Relaxed crystal structures

TiTaN2 (P-6m2), relaxed in r2SCAN:
{"group": "P-6m2", "cell": {"a": 2.921, "c": 5.58}, "sites": [["Ti", "1a", 0, 0, 0], ["Ta", "1b", 0, 0, 0.5], ["N", "2h", "1/3", "2/3", 0.2471]]}

TaNbN2 (P-6m2), relaxed in r2SCAN:
{"group": "P-6m2", "cell": {"a": 2.959, "c": 5.604}, "sites": [["Nb", "1a", 0, 0, 0], ["Ta", "1f", "2/3", "1/3", 0.5], ["N", "2h", "1/3", "2/3", 0.2518]]}

TiWN2 (R3m), relaxed in r2SCAN:
{"group": "R3m", "cell": {"a": 2.875, "c": 16.488}, "sites": [["W", "3a", 0, 0, 0], ["Ti", "3a", 0, 0, 0.8332], ["N", "3a", 0, 0, 0.2499], ["N", "3a", 0, 0, 0.4134]]}

TiTaN2 (R3m), relaxed in r2SCAN:
{"group": "R3m", "cell": {"a": 2.968, "c": 16.034}, "sites": [["Ta", "3a", 0, 0, 0], ["Ti", "3a", 0, 0, 0.8286], ["N", "3a", 0, 0, 0.2458], ["N", "3a", 0, 0, 0.4176]]}

TaNbN2 (Imm2), relaxed in r2SCAN:
{"group": "Imm2", "cell": {"a": 2.944, "b": 5.762, "c": 5.1}, "sites": [["Ta", "2a", 0, 0, 0], ["Nb", "2b", 0, 0.5, -0.0017], ["N", "4d", 0, 0.2515, 0.3325]]}

TaNbN2 (P63mc), relaxed in r2SCAN:
{"group": "P6_3mc", "cell": {"a": 2.955, "c": 11.342}, "sites": [["Nb", "2b", "1/3", "2/3", 0.1233], ["Ta", "2b", "1/3", "2/3", 0.3757], ["N", "2a", 0, 0, 0.2506], ["N", "2a", 0, 0, 0.4986]]}
